Relaxed structures from a DFT study of the reaction Hf-O-H* + GaMe3 → Hf-O-GaMe2* + CH4 (next cycle's ligand exchange; following O-H* + HfCl4 → O-HfCl3* + HCl and then O-HfCl3* + H2O → O-HfCl2(OH)* + HCl and then O-HfCl2(OH)* + H2O → O-HfCl(OH)2* + HCl and then O-HfCl(OH)2* + H2O → O-Hf(OH)3* + HCl; the grafted Hf is bonded to one O and one OH of the surface) on α-cristobalite SiO2(101) with 4.9 single silanols per nm²

They can include metastable forms and reference structures, such as a clean host or a free molecule. Learned potentials proposed many of the starting structures, and made any amorphous part.

A slab (C3GaH27HfO67Si32), relaxed in r2SCAN+rVV10 with the first 40 atoms held:
131
Lattice="12.8567 0 0 -2.0524 12.6918 0 0 0 27.5" pbc="T T F"
H 7.08 2.814 6
H 3.353 5.987 6
H -0.375 9.16 6
H 8.755 12.333 6
H 1.73 0.184 6.474
H 10.859 3.357 6.474
H 7.132 6.53 6.474
H 3.405 9.703 6.474
O 5.86 1.102 7.332
O 2.133 4.275 7.332
O 11.262 7.448 7.332
O 7.535 10.621 7.332
Si 6.589 2.542 7.355
Si 2.862 5.715 7.355
Si -0.866 8.888 7.355
Si 8.264 12.061 7.355
Si 2.254 0.294 7.843
O 9.266 0.518 7.774
Si 11.383 3.467 7.843
O 5.539 3.691 7.774
Si 7.656 6.64 7.843
O 1.812 6.864 7.774
Si 3.929 9.813 7.843
O 10.942 10.037 7.774
O 0 2.816 7.898
O 9.129 5.989 7.898
O 5.402 9.162 7.898
O 1.675 12.335 7.898
Si 5.232 0.017 8.345
O 2.383 1.84 8.29
Si 1.505 3.19 8.345
O 11.512 5.013 8.29
Si 10.634 6.363 8.345
O 7.785 8.186 8.29
Si 6.907 9.536 8.345
O 4.058 11.358 8.29
O 7.806 2.577 8.414
O 4.078 5.75 8.414
O 0.351 8.923 8.414
O 9.48 12.096 8.414
Si 9.102 1.719 8.845
O 10.407 2.67 8.866
Si 5.38 4.893 8.851
O 6.679 5.853 8.862
Si 1.651 8.063 8.852
O 2.952 9.021 8.864
Si 10.779 11.239 8.851
O -0.774 12.192 8.864
O 5.24 0.672 9.82
O 1.54 3.808 9.836
O 10.65 7.007 9.826
O 6.932 10.174 9.827
O 8.87 1.128 10.331
O 5.218 4.314 10.348
O 1.475 7.462 10.342
O 10.576 10.665 10.346
O 1.749 11.713 11.241
Si 4.568 0.445 11.268
O 0.059 2.195 11.281
Si 0.889 3.585 11.296
O 9.234 5.344 11.269
Si 10.01 6.765 11.284
O 5.479 8.526 11.269
Si 6.278 9.93 11.273
O 3.579 1.653 11.645
O -0.113 4.814 11.607
O 8.991 7.969 11.64
O 5.259 11.14 11.615
Si 9.421 1.334 11.837
Si 5.71 4.529 11.876
Si 1.955 7.688 11.873
Si 11.085 10.878 11.87
O 10.873 0.665 11.995
O 7.178 3.907 12.129
O 3.429 7.078 12.135
O -0.304 10.243 12.064
O 9.564 2.894 12.208
O 5.835 6.101 12.238
O 2.08 9.262 12.199
Si 1.237 10.633 12.343
O -1.648 12.44 12.25
O 5.764 0.46 12.37
Si 12.391 1.106 12.359
O 2.038 3.591 12.433
Si 8.73 4.269 12.379
O 11.18 6.789 12.401
Si 4.972 7.453 12.378
O 7.432 9.955 12.404
Si 5.037 12.312 12.696
O 8.375 0.578 12.829
Si 3.382 2.771 12.819
O 4.655 3.779 12.831
Si -0.355 5.925 12.761
O 0.916 6.922 12.843
Si 8.769 9.114 12.766
O 10.041 10.104 12.836
O 12.514 1.793 13.821
O 1.519 11.255 13.797
O 8.958 4.877 13.868
O 5.189 8.104 13.869
H 9.874 4.886 14.179
O -0.712 5.194 14.171
H 6.098 8.056 14.199
O 8.408 8.459 14.213
O 4.682 11.613 14.16
O 3.164 2.124 14.271
H -0.271 4.359 14.362
H 5.154 10.803 14.396
H -0.077 1.204 14.546
H -0.559 9.076 14.459
H 9 7.793 14.573
H 3.902 1.711 14.759
H -0.89 12.382 14.875
H 10.323 11.821 15.271
H 3.971 9.03 15.426
Hf 2.625 11.427 15.379
C -0.309 8.938 15.512
H 0.751 8.673 15.576
O 5.109 0.647 15.674
C -1.558 12.088 15.69
H 5.935 1.125 15.756
O 3.606 9.825 15.826
H -0.859 8.065 15.877
H 0.368 0.234 16.383
Ga -0.737 10.524 16.616
O 1.21 11.4 16.801
H 1.121 12.124 17.428
C -1.118 10.303 18.536
H 10.73 9.909 18.689
H -0.42 9.606 19.002
H -1.063 11.252 19.076

A slab (C3GaH27HfO67Si32), relaxed in r2SCAN+rVV10 with the first 40 atoms held:
131
Lattice="12.8567 0 0 -2.0524 12.6918 0 0 0 27.5" pbc="T T F"
H 7.08 2.814 6
H 3.353 5.987 6
H -0.375 9.16 6
H 8.755 12.333 6
H 1.73 0.184 6.474
H 10.859 3.357 6.474
H 7.132 6.53 6.474
H 3.405 9.703 6.474
O 5.86 1.102 7.332
O 2.133 4.275 7.332
O 11.262 7.448 7.332
O 7.535 10.621 7.332
Si 6.589 2.542 7.355
Si 2.862 5.715 7.355
Si -0.866 8.888 7.355
Si 8.264 12.061 7.355
Si 2.254 0.294 7.843
O 9.266 0.518 7.774
Si 11.383 3.467 7.843
O 5.539 3.691 7.774
Si 7.656 6.64 7.843
O 1.812 6.864 7.774
Si 3.929 9.813 7.843
O 10.942 10.037 7.774
O 0 2.816 7.898
O 9.129 5.989 7.898
O 5.402 9.162 7.898
O 1.675 12.335 7.898
Si 5.232 0.017 8.345
O 2.383 1.84 8.29
Si 1.505 3.19 8.345
O 11.512 5.013 8.29
Si 10.634 6.363 8.345
O 7.785 8.186 8.29
Si 6.907 9.536 8.345
O 4.058 11.358 8.29
O 7.806 2.577 8.414
O 4.078 5.75 8.414
O 0.351 8.923 8.414
O 9.48 12.096 8.414
Si 9.103 1.72 8.846
Si 1.648 8.063 8.848
Si 10.779 11.238 8.85
O 10.408 2.67 8.866
Si 5.379 4.894 8.852
O 6.68 5.85 8.863
O 2.952 9.019 8.866
O -0.773 12.192 8.864
O 5.258 0.666 9.826
O 1.549 3.809 9.834
O 10.643 7.003 9.828
O 6.947 10.156 9.835
O 8.88 1.132 10.335
O 1.437 7.465 10.333
O 10.578 10.663 10.343
O 5.2 4.327 10.352
O 1.782 11.667 11.203
Si 4.592 0.404 11.269
O 0.079 2.176 11.264
Si 0.904 3.568 11.292
O 9.265 5.326 11.289
Si 10.027 6.756 11.298
O 5.517 8.476 11.27
Si 6.319 9.875 11.287
O -0.1 4.788 11.619
O 5.289 11.083 11.631
O 3.597 1.596 11.673
O 9.003 7.949 11.671
Si 9.438 1.329 11.84
Si 5.71 4.519 11.878
Si 1.959 7.653 11.851
Si -1.756 10.867 11.861
O 10.892 0.663 11.997
O 3.43 7.022 12.036
O -0.287 10.221 12.034
O 7.181 3.883 12.079
O 9.564 2.882 12.239
O 2.1 9.225 12.211
O -1.619 12.43 12.242
Si 12.416 1.093 12.349
O 5.829 6.077 12.289
Si 1.253 10.598 12.304
O 5.778 0.382 12.389
O 2.059 3.56 12.421
Si 8.719 4.258 12.382
O 11.215 6.779 12.391
Si 4.953 7.43 12.384
O 7.467 9.913 12.421
Si 5.077 12.267 12.69
O 8.396 0.549 12.825
Si 3.395 2.74 12.821
O 4.676 3.733 12.831
Si -0.338 5.904 12.771
O 0.943 6.891 12.847
Si 8.819 9.093 12.811
O 10.07 10.111 12.842
O 12.549 1.78 13.813
O 1.53 11.251 13.755
O 8.858 4.863 13.88
O 5.172 8.07 13.853
H 9.751 5.034 14.205
O -0.68 5.177 14.184
O 4.753 11.556 14.174
O 3.157 2.11 14.282
H -0.316 4.296 14.323
O 8.698 8.481 14.301
H 4.5 8.548 14.375
H 5.28 10.774 14.396
H 0.028 1.21 14.522
H 7.999 7.84 14.46
H 0.027 9.014 14.532
H 3.889 1.686 14.764
H -0.742 12.339 14.844
H 11.465 8.355 15.318
Hf 2.706 11.396 15.273
H 10.462 11.87 15.3
C -0.418 8.816 15.508
O 5.144 0.601 15.638
O 3.693 9.676 15.578
H 5.936 1.129 15.739
C -1.39 12.075 15.683
H 0.198 8.075 16.023
H 3.365 9.053 16.233
H 0.614 0.222 16.383
Ga -0.683 10.446 16.577
O 1.409 11.135 16.76
H 1.407 11.578 17.612
C -0.953 10.307 18.529
H 10.887 9.971 18.751
H -0.27 9.584 18.981
H -0.822 11.268 19.034

A slab (C3GaH27HfO67Si32), relaxed in r2SCAN+rVV10 with the first 40 atoms held:
131
Lattice="12.8567 0 0 -2.0524 12.6918 0 0 0 27.5" pbc="T T F"
H 7.08 2.814 6
H 3.353 5.987 6
H -0.375 9.16 6
H 8.755 12.333 6
H 1.73 0.184 6.474
H 10.859 3.357 6.474
H 7.132 6.53 6.474
H 3.405 9.703 6.474
O 5.86 1.102 7.332
O 2.133 4.275 7.332
O 11.262 7.448 7.332
O 7.535 10.621 7.332
Si 6.589 2.542 7.355
Si 2.862 5.715 7.355
Si -0.866 8.888 7.355
Si 8.264 12.061 7.355
Si 2.254 0.294 7.843
O 9.266 0.518 7.774
Si 11.383 3.467 7.843
O 5.539 3.691 7.774
Si 7.656 6.64 7.843
O 1.812 6.864 7.774
Si 3.929 9.813 7.843
O 10.942 10.037 7.774
O 0 2.816 7.898
O 9.129 5.989 7.898
O 5.402 9.162 7.898
O 1.675 12.335 7.898
Si 5.232 0.017 8.345
O 2.383 1.84 8.29
Si 1.505 3.19 8.345
O 11.512 5.013 8.29
Si 10.634 6.363 8.345
O 7.785 8.186 8.29
Si 6.907 9.536 8.345
O 4.058 11.358 8.29
O 7.806 2.577 8.414
O 4.078 5.75 8.414
O 0.351 8.923 8.414
O 9.48 12.096 8.414
Si 9.106 1.719 8.849
Si 1.65 8.065 8.843
Si 10.779 11.236 8.849
O 10.407 2.674 8.866
Si 5.378 4.893 8.853
O 6.68 5.848 8.864
O 2.951 9.022 8.865
O -0.775 12.192 8.863
O 5.266 0.667 9.825
O 1.503 3.822 9.835
O 10.644 7.009 9.823
O 6.946 10.167 9.83
O 8.922 1.125 10.342
O 5.189 4.318 10.349
O 1.458 7.458 10.325
O 10.577 10.64 10.332
O 1.772 11.684 11.204
Si 4.598 0.41 11.267
O 0.132 2.153 11.311
Si 0.898 3.576 11.313
O 9.277 5.329 11.291
Si 10.033 6.761 11.294
O 5.547 8.479 11.274
Si 6.335 9.886 11.29
O 5.298 11.086 11.647
O 3.611 1.61 11.666
O -0.122 4.766 11.708
O 9.005 7.949 11.667
Si 2.006 7.672 11.829
Si -1.735 10.836 11.844
Si 9.468 1.331 11.853
Si 5.726 4.506 11.868
O 7.195 3.861 12.038
O 3.467 7.027 12.028
O -0.267 10.179 12
O 10.919 0.671 12.061
O 9.586 2.888 12.232
O 2.151 9.245 12.172
O -1.582 12.398 12.207
O 5.859 6.064 12.267
Si 1.261 10.59 12.29
O 5.781 0.384 12.39
Si 12.458 1.058 12.387
O 2.094 3.602 12.399
Si 8.724 4.251 12.369
O 11.234 6.795 12.372
Si 4.995 7.421 12.382
O 7.49 9.933 12.414
Si 5.086 12.28 12.696
O 8.406 0.561 12.824
Si 3.408 2.757 12.805
O 4.706 3.723 12.845
Si -0.307 5.955 12.79
O 0.978 6.937 12.83
Si 8.829 9.093 12.809
O 10.096 10.089 12.838
O 1.516 11.219 13.754
O 12.558 1.623 13.897
O 8.823 4.846 13.874
O 5.231 8.031 13.857
H 0.571 1.851 14.243
H 9.703 4.969 14.245
O 4.762 11.585 14.188
O 3.088 2.122 14.254
O -0.547 5.3 14.258
O 8.685 8.473 14.294
H 4.579 8.546 14.379
H 5.306 10.82 14.426
H 7.923 7.908 14.457
H 0.144 8.59 14.622
H 3.769 1.619 14.737
H -0.309 5.845 15.011
H -0.998 9.798 15.214
Hf 2.722 11.324 15.254
H -1.29 8.108 15.533
C -0.497 8.86 15.465
O 3.741 9.618 15.497
O 4.987 0.547 15.654
H 5.676 1.144 15.946
H 3.431 8.992 16.165
H 2.406 7.308 16.517
O 1.55 10.867 16.805
Ga 0.497 9.009 17.163
C 2.023 7.761 17.438
H 1.158 11.497 17.416
H 2.854 8.218 17.986
H 1.686 6.929 18.064
H -1.06 10.529 18.563
C -0.424 9.666 18.779
H -1.076 8.891 19.19
H 0.279 9.943 19.568

A slab (C3GaH27HfO67Si32), relaxed in r2SCAN+rVV10 with the first 40 atoms held:
131
Lattice="12.8567 0 0 -2.0524 12.6918 0 0 0 27.5" pbc="T T F"
H 7.08 2.814 6
H 3.353 5.987 6
H -0.375 9.16 6
H 8.755 12.333 6
H 1.73 0.184 6.474
H 10.859 3.357 6.474
H 7.132 6.53 6.474
H 3.405 9.703 6.474
O 5.86 1.102 7.332
O 2.133 4.275 7.332
O 11.262 7.448 7.332
O 7.535 10.621 7.332
Si 6.589 2.542 7.355
Si 2.862 5.715 7.355
Si -0.866 8.888 7.355
Si 8.264 12.061 7.355
Si 2.254 0.294 7.843
O 9.266 0.518 7.774
Si 11.383 3.467 7.843
O 5.539 3.691 7.774
Si 7.656 6.64 7.843
O 1.812 6.864 7.774
Si 3.929 9.813 7.843
O 10.942 10.037 7.774
O 0 2.816 7.898
O 9.129 5.989 7.898
O 5.402 9.162 7.898
O 1.675 12.335 7.898
Si 5.232 0.017 8.345
O 2.383 1.84 8.29
Si 1.505 3.19 8.345
O 11.512 5.013 8.29
Si 10.634 6.363 8.345
O 7.785 8.186 8.29
Si 6.907 9.536 8.345
O 4.058 11.358 8.29
O 7.806 2.577 8.414
O 4.078 5.75 8.414
O 0.351 8.923 8.414
O 9.48 12.096 8.414
Si 1.649 8.063 8.847
Si 9.108 1.72 8.851
O 10.407 2.677 8.864
Si 5.376 4.892 8.854
O 6.679 5.847 8.863
O 2.951 9.021 8.865
Si 10.782 11.238 8.85
O -0.774 12.195 8.863
O 5.241 0.664 9.825
O 1.534 3.847 9.814
O 10.635 7.007 9.826
O 6.925 10.169 9.831
O 5.182 4.315 10.349
O 1.443 7.456 10.328
O 10.603 10.658 10.346
O 8.946 1.135 10.352
O 0.091 2.194 11.237
Si 4.578 0.446 11.276
Si 0.871 3.614 11.26
O 9.197 5.388 11.301
Si 9.992 6.798 11.29
O 5.476 8.525 11.286
Si 6.288 9.92 11.287
O 1.757 11.716 11.275
O 3.583 1.655 11.64
O -0.151 4.817 11.593
O 8.995 8.02 11.638
O 5.276 11.143 11.635
Si 1.953 7.669 11.848
Si 9.451 1.383 11.873
Si 5.681 4.53 11.877
Si -1.747 10.885 11.868
O 7.145 3.886 12.091
O 3.418 7.034 12.062
O -0.287 10.241 12.105
O 10.912 0.764 12.151
O 9.547 2.949 12.223
O 5.818 6.095 12.242
O 2.099 9.243 12.177
O -1.606 12.456 12.21
O 5.778 0.461 12.375
Si 12.468 1.135 12.372
O 2.031 3.642 12.381
Si 8.674 4.302 12.388
O 11.177 6.812 12.389
Si 4.947 7.447 12.388
O 7.445 9.967 12.412
Si 1.263 10.612 12.359
Si -0.372 5.936 12.747
Si 5.063 12.331 12.695
O 8.389 0.605 12.833
Si 3.346 2.791 12.786
O 4.635 3.768 12.848
O 0.908 6.925 12.833
Si 8.795 9.145 12.796
O 10.055 10.154 12.845
O -0.137 1.786 13.842
O 1.576 11.191 13.831
O 8.798 4.892 13.891
O 5.203 8.038 13.866
H 0.781 1.775 14.155
O 2.976 2.134 14.212
H 9.681 5.108 14.214
O -0.705 5.224 14.17
O 4.736 11.625 14.179
H -0.339 4.348 14.329
O 8.652 8.506 14.273
H 7.863 7.981 14.44
H 4.55 8.571 14.378
H 5.236 10.819 14.38
H 3.655 1.598 14.689
O 4.863 0.679 15.446
O 3.719 9.607 15.441
Hf 2.744 11.384 15.368
H 5.527 1.3 15.749
H 3.617 9.044 16.216
H 0.448 10.509 16.561
O 1.298 10.93 16.705
H 4.617 11.67 16.849
H 2.165 8.186 17.669
C 3.989 11.769 17.749
H 5.883 0.14 17.932
H 3.778 8.463 18.346
Ga 2.391 10.659 18.41
C 2.718 8.711 18.453
H 4.686 11.417 18.52
H 2.39 8.286 19.404
H 1.161 12.643 19.444
C 1.41 11.638 19.789
H 0.483 11.127 20.055
H 2.006 11.732 20.699

A slab (H18HfO67Si32), relaxed in r2SCAN+rVV10 with the first 40 atoms held:
118
Lattice="12.8567 0 0 -2.0524 12.6918 0 0 0 27.5" pbc="T T F"
H 7.08 2.814 6
H 3.353 5.987 6
H -0.375 9.16 6
H 8.755 12.333 6
H 1.73 0.184 6.474
H 10.859 3.357 6.474
H 7.132 6.53 6.474
H 3.405 9.703 6.474
O 5.86 1.102 7.332
O 2.133 4.275 7.332
O 11.262 7.448 7.332
O 7.535 10.621 7.332
Si 6.589 2.542 7.355
Si 2.862 5.715 7.355
Si -0.866 8.888 7.355
Si 8.264 12.061 7.355
Si 2.254 0.294 7.843
O 9.266 0.518 7.774
Si 11.383 3.467 7.843
O 5.539 3.691 7.774
Si 7.656 6.64 7.843
O 1.812 6.864 7.774
Si 3.929 9.813 7.843
O 10.942 10.037 7.774
O 0 2.816 7.898
O 9.129 5.989 7.898
O 5.402 9.162 7.898
O 1.675 12.335 7.898
Si 5.232 0.017 8.345
O 2.383 1.84 8.29
Si 1.505 3.19 8.345
O 11.512 5.013 8.29
Si 10.634 6.363 8.345
O 7.785 8.186 8.29
Si 6.907 9.536 8.345
O 4.058 11.358 8.29
O 7.806 2.577 8.414
O 4.078 5.75 8.414
O 0.351 8.923 8.414
O 9.48 12.096 8.414
Si 9.108 1.721 8.848
Si 1.648 8.062 8.849
Si 10.78 11.238 8.85
O 10.408 2.677 8.864
Si 5.377 4.893 8.853
O 6.679 5.848 8.863
O 2.951 9.02 8.865
O -0.774 12.193 8.864
O 5.243 0.661 9.827
O 1.544 3.839 9.82
O 10.639 7.01 9.824
O 6.923 10.157 9.836
O 8.945 1.135 10.348
O 5.187 4.316 10.349
O 1.443 7.458 10.331
O 10.581 10.661 10.343
O 0.107 2.171 11.231
Si 4.582 0.426 11.277
Si 0.884 3.592 11.265
O 9.202 5.379 11.28
Si 9.997 6.789 11.287
O 5.472 8.525 11.31
Si 6.293 9.914 11.296
O 1.77 11.691 11.266
O -0.141 4.791 11.6
O 8.996 8.004 11.644
O 5.288 11.144 11.639
O 3.583 1.629 11.653
Si 9.461 1.383 11.864
Si 5.69 4.525 11.876
Si 1.952 7.658 11.853
Si -1.751 10.87 11.861
O 10.918 0.753 12.132
O 7.155 3.883 12.088
O 3.418 7.023 12.064
O -0.29 10.214 12.051
O 9.564 2.948 12.215
O 2.097 9.228 12.203
O -1.6 12.437 12.222
O 5.82 6.089 12.253
Si 1.247 10.596 12.349
O 5.78 0.447 12.38
Si 12.473 1.117 12.366
O 2.037 3.609 12.397
Si 8.687 4.299 12.376
O 11.181 6.789 12.385
Si 4.943 7.437 12.404
O 7.452 9.956 12.418
Si -0.369 5.914 12.749
Si 5.076 12.333 12.698
O 8.396 0.617 12.829
Si 3.363 2.771 12.795
O 4.65 3.752 12.843
O 0.911 6.903 12.834
Si 8.8 9.129 12.802
O 10.06 10.138 12.845
O -0.149 1.78 13.836
O 1.505 11.19 13.821
O 8.819 4.899 13.875
O 5.193 8 13.895
H 0.756 1.74 14.175
O 3.028 2.125 14.237
H 9.704 5.107 14.197
O -0.705 5.197 14.169
O 4.758 11.662 14.191
H -0.361 4.309 14.312
O 8.659 8.491 14.278
H 7.883 7.946 14.444
H 4.596 8.598 14.393
H 5.295 10.901 14.457
H 3.725 1.631 14.723
Hf 2.713 11.396 15.328
O 4.994 0.668 15.507
H 5.763 1.24 15.526
O 3.844 9.727 15.539
H 3.601 9.13 16.252
O 1.641 11.046 16.874
H 1.078 11.388 17.563

A slab (C2GaH23HfO67Si32), relaxed in r2SCAN+rVV10 with the first 40 atoms held:
126
Lattice="12.8567 0 0 -2.0524 12.6918 0 0 0 27.5" pbc="T T F"
H 7.08 2.814 6
H 3.353 5.987 6
H -0.375 9.16 6
H 8.755 12.333 6
H 1.73 0.184 6.474
H 10.859 3.357 6.474
H 7.132 6.53 6.474
H 3.405 9.703 6.474
O 5.86 1.102 7.332
O 2.133 4.275 7.332
O 11.262 7.448 7.332
O 7.535 10.621 7.332
Si 6.589 2.542 7.355
Si 2.862 5.715 7.355
Si -0.866 8.888 7.355
Si 8.264 12.061 7.355
Si 2.254 0.294 7.843
O 9.266 0.518 7.774
Si 11.383 3.467 7.843
O 5.539 3.691 7.774
Si 7.656 6.64 7.843
O 1.812 6.864 7.774
Si 3.929 9.813 7.843
O 10.942 10.037 7.774
O 0 2.816 7.898
O 9.129 5.989 7.898
O 5.402 9.162 7.898
O 1.675 12.335 7.898
Si 5.232 0.017 8.345
O 2.383 1.84 8.29
Si 1.505 3.19 8.345
O 11.512 5.013 8.29
Si 10.634 6.363 8.345
O 7.785 8.186 8.29
Si 6.907 9.536 8.345
O 4.058 11.358 8.29
O 7.806 2.577 8.414
O 4.078 5.75 8.414
O 0.351 8.923 8.414
O 9.48 12.096 8.414
Si 9.107 1.721 8.848
Si 1.649 8.062 8.848
Si 10.779 11.239 8.847
O 10.408 2.676 8.864
Si 5.377 4.892 8.855
O 6.68 5.848 8.863
O 2.951 9.02 8.866
O -0.772 12.19 8.865
O 5.25 0.664 9.826
O 1.553 3.837 9.82
O 10.642 7.007 9.826
O 6.925 10.152 9.838
O 8.936 1.133 10.345
O 1.443 7.451 10.328
O 10.563 10.674 10.344
O 5.186 4.317 10.351
O 0.131 2.14 11.205
O 1.802 11.662 11.235
Si 4.599 0.406 11.277
Si 0.901 3.566 11.265
O 9.221 5.36 11.283
Si 10.013 6.771 11.292
O 5.502 8.503 11.322
Si 6.308 9.901 11.304
O -0.137 4.752 11.611
O 3.584 1.59 11.667
O 9.014 7.983 11.664
O 5.298 11.12 11.66
Si 1.962 7.636 11.848
Si 9.461 1.367 11.859
Si 5.694 4.506 11.879
Si -1.747 10.866 11.853
O 3.433 7.012 12.049
O -0.285 10.203 12.003
O 10.924 0.734 12.097
O 7.164 3.869 12.073
O 9.572 2.93 12.222
O 2.096 9.206 12.208
Si 12.473 1.11 12.348
O 5.824 6.066 12.276
Si 1.254 10.58 12.314
O -1.596 12.424 12.253
O 5.791 0.427 12.382
O 2.05 3.575 12.399
Si 8.694 4.281 12.376
O 11.205 6.769 12.384
Si 4.956 7.421 12.412
O 7.48 9.947 12.416
Si 5.085 12.311 12.719
O 8.41 0.595 12.828
Si 3.374 2.735 12.808
O 4.661 3.717 12.841
Si -0.353 5.882 12.755
O 0.933 6.865 12.828
Si 8.819 9.117 12.81
O 10.089 10.117 12.855
O -0.181 1.811 13.805
O 1.462 11.187 13.787
O 8.816 4.883 13.875
O 5.191 7.985 13.905
H 0.702 1.735 14.193
H 9.701 5.08 14.205
O -0.686 5.171 14.178
O 4.761 11.665 14.21
O 3.038 2.097 14.252
H -0.386 4.263 14.294
O 8.679 8.496 14.296
H -0.735 8.646 14.317
H 4.603 8.596 14.397
H 7.902 7.955 14.469
H 5.296 10.918 14.51
H 3.712 1.598 14.765
H 10.591 12.066 15.312
C -0.637 8.65 15.405
Hf 2.637 11.332 15.353
O 3.849 9.718 15.581
O 4.895 0.602 15.653
H 5.684 1.144 15.699
H 0.203 8.015 15.685
H 11.295 8.233 15.807
Ga -0.383 10.48 15.991
H 1.133 0.255 16.084
C -1.528 12.042 16.113
H 3.597 9.08 16.254
O 1.31 10.848 16.606
H 10.792 12.03 17.065

A slab (C2GaH23HfO67Si32), relaxed in r2SCAN+rVV10 with the first 40 atoms held:
126
Lattice="12.8567 0 0 -2.0524 12.6918 0 0 0 27.5" pbc="T T F"
H 7.08 2.814 6
H 3.353 5.987 6
H -0.375 9.16 6
H 8.755 12.333 6
H 1.73 0.184 6.474
H 10.859 3.357 6.474
H 7.132 6.53 6.474
H 3.405 9.703 6.474
O 5.86 1.102 7.332
O 2.133 4.275 7.332
O 11.262 7.448 7.332
O 7.535 10.621 7.332
Si 6.589 2.542 7.355
Si 2.862 5.715 7.355
Si -0.866 8.888 7.355
Si 8.264 12.061 7.355
Si 2.254 0.294 7.843
O 9.266 0.518 7.774
Si 11.383 3.467 7.843
O 5.539 3.691 7.774
Si 7.656 6.64 7.843
O 1.812 6.864 7.774
Si 3.929 9.813 7.843
O 10.942 10.037 7.774
O 0 2.816 7.898
O 9.129 5.989 7.898
O 5.402 9.162 7.898
O 1.675 12.335 7.898
Si 5.232 0.017 8.345
O 2.383 1.84 8.29
Si 1.505 3.19 8.345
O 11.512 5.013 8.29
Si 10.634 6.363 8.345
O 7.785 8.186 8.29
Si 6.907 9.536 8.345
O 4.058 11.358 8.29
O 7.806 2.577 8.414
O 4.078 5.75 8.414
O 0.351 8.923 8.414
O 9.48 12.096 8.414
Si 1.648 8.062 8.847
Si 10.779 11.239 8.846
Si 9.109 1.721 8.851
O 10.408 2.678 8.864
Si 5.377 4.892 8.856
O 6.68 5.847 8.863
O 2.951 9.019 8.866
O -0.773 12.191 8.865
O 5.251 0.672 9.822
O 1.55 3.839 9.818
O 10.645 7.007 9.826
O 6.922 10.147 9.842
O 1.431 7.45 10.323
O 10.561 10.67 10.34
O 8.952 1.135 10.351
O 5.187 4.324 10.355
O 0.134 2.134 11.207
O 1.814 11.652 11.216
Si 4.601 0.402 11.271
Si 0.897 3.563 11.261
O 9.225 5.35 11.272
Si 10.015 6.763 11.289
O 5.507 8.495 11.334
Si 6.314 9.894 11.313
O -0.146 4.744 11.61
O 3.578 1.579 11.671
O 9.01 7.97 11.663
O 5.303 11.109 11.679
Si 1.958 7.628 11.841
Si -1.741 10.86 11.846
Si 9.466 1.366 11.871
Si 5.691 4.508 11.886
O 3.428 6.999 12.025
O -0.278 10.198 11.988
O 10.931 0.744 12.132
O 7.164 3.874 12.08
O 9.567 2.929 12.238
O 2.097 9.195 12.209
O -1.591 12.418 12.247
O 5.816 6.063 12.3
Si 1.26 10.575 12.3
O 5.795 0.429 12.372
Si 12.487 1.106 12.359
O 2.05 3.579 12.391
Si 8.694 4.284 12.375
O 11.203 6.763 12.385
Si 4.941 7.417 12.416
O 7.489 9.936 12.422
Si 5.082 12.309 12.727
O 8.41 0.59 12.833
Si 3.369 2.732 12.803
O 4.662 3.706 12.842
Si -0.355 5.875 12.753
O 0.935 6.851 12.823
Si 8.831 9.106 12.809
O 10.099 10.108 12.849
O -0.129 1.8 13.815
O 1.467 11.198 13.762
O 8.824 4.907 13.867
O 5.135 7.984 13.913
H 0.786 1.804 14.133
O 3.011 2.104 14.246
H 9.714 5.071 14.201
O -0.691 5.165 14.177
O 4.734 11.683 14.221
H -0.38 4.261 14.301
O 8.721 8.486 14.297
H 4.542 8.6 14.386
H 8.021 7.847 14.461
H -0.975 8.48 14.452
H 5.258 10.937 14.542
H 3.682 1.614 14.776
H 0.535 8.105 15.315
C -0.468 8.519 15.418
Hf 2.579 11.366 15.364
O 4.868 0.637 15.648
H 5.677 1.152 15.643
O 3.786 9.756 15.613
H -1.541 12.588 15.627
H 10.08 11.343 15.866
Ga -0.442 10.355 16.044
H -1.038 7.89 16.105
C -1.813 11.711 16.216
H 3.556 9.115 16.291
O 1.214 10.923 16.594
H -1.902 12.029 17.256
